Relaxed crystal structures

Ni4TiGeO8 (Cm), relaxed in r2SCAN+U:
{"group": "Cm", "cell": {"a": 10.224, "b": 5.845, "c": 5.926, "beta": 125.06}, "sites": [["Ni", "2a", 0, 0, 0], ["Ni", "2a", 0.3623, 0, 0.1128], ["Ni", "4b", 0.1168, 0.2482, 0.6251], ["Ti", "2a", 0.3578, 0, 0.6331], ["Ge", "2a", 0.7388, 0, 0.25], ["O", "2a", 0.1266, 0, 0.8589], ["O", "2a", 0.1362, 0, 0.4034], ["O", "2a", 0.6134, 0, 0.3681], ["O", "2a", 0.613, 0, 0.8775], ["O", "4b", 0.3615, 0.234, 0.8498], ["O", "4b", 0.3633, 0.2485, 0.373]]}

Ni5ZrO4(BO3)2 (Pnma), relaxed in r2SCANh:
{"group": "Pnma", "cell": {"a": 9.279, "b": 6.096, "c": 12.303}, "sites": [["Ni", "4a", 0, 0, 0], ["Ni", "4c", 0.5057, 0.25, 0.9989], ["Ni", "8d", 0.0017, -0.0063, 0.2835], ["Zr", "4c", 0.2387, 0.25, 0.1179], ["Ni", "4c", 0.2397, 0.75, 0.1136], ["B", "4c", 0.2784, 0.25, 0.3651], ["B", "4c", 0.2739, 0.75, 0.3557], ["O", "8d", 0.1015, -0.0012, 0.1441], ["O", "8d", 0.3894, 0.0039, 0.0756], ["O", "4c", 0.3554, 0.25, 0.2678], ["O", "4c", 0.3488, 0.75, 0.2597], ["O", "4c", 0.1511, 0.25, 0.9539], ["O", "4c", 0.1468, 0.75, 0.9611], ["O", "4c", 0.1305, 0.25, 0.3588], ["O", "4c", 0.1255, 0.75, 0.3574]]}
